Relaxed crystal structures

Hf6Os7Al16 (Fm-3m), relaxed in PBEsol:
{"group": "Fm-3m", "cell": {"a": 12.23}, "sites": [["Hf", "24e", 0.2932, 0, 0], ["Os", "4a", 0, 0, 0], ["Os", "24d", 0, 0.25, 0.25], ["Al", "32f", 0.1197, 0.1197, 0.1197], ["Al", "32f", 0.3371, 0.3371, 0.3371]]}
